Relaxed crystal structures

La3Ge3Br2 (C2/m), relaxed in PBE:
{"group": "C2/m", "cell": {"a": 18.797, "b": 4.36, "c": 10.989, "beta": 98.11}, "sites": [["La", "4i", 0.0304, 0, 0.331], ["La", "4i", 0.1115, 0, 0.9878], ["La", "4i", 0.1774, 0, 0.6473], ["Ge", "4i", 0.407, 0, 0.2198], ["Ge", "4i", 0.4319, 0, 0.4561], ["Ge", "4i", 0.4763, 0, 0.8838], ["Br", "4i", 0.2005, 0, 0.3714], ["Br", "4i", 0.2757, 0, 0.8911]]}

LiLaPtPb (F-43m), relaxed in PBE:
{"group": "F-43m", "cell": {"a": 7.066}, "sites": [["La", "4b", 0.5, 0.5, 0.5], ["Pt", "4c", 0.25, 0.25, 0.25], ["Pb", "4a", 0, 0, 0], ["Li", "4d", 0.75, 0.75, 0.75]]}

La2OsI2 (P-3m1), relaxed in PBE:
{"group": "P-3m1", "cell": {"a": 4.352, "c": 11.668}, "sites": [["Os", "1a", 0, 0, 0], ["La", "2d", "1/3", "2/3", 0.1322], ["I", "2d", "2/3", "1/3", 0.3171]]}

La2PtI2 (P-3m1), relaxed in PBE:
{"group": "P-3m1", "cell": {"a": 4.309, "c": 12.077}, "sites": [["Pt", "1a", 0, 0, 0], ["La", "2d", "1/3", "2/3", 0.1383], ["I", "2d", "2/3", "1/3", 0.3229]]}
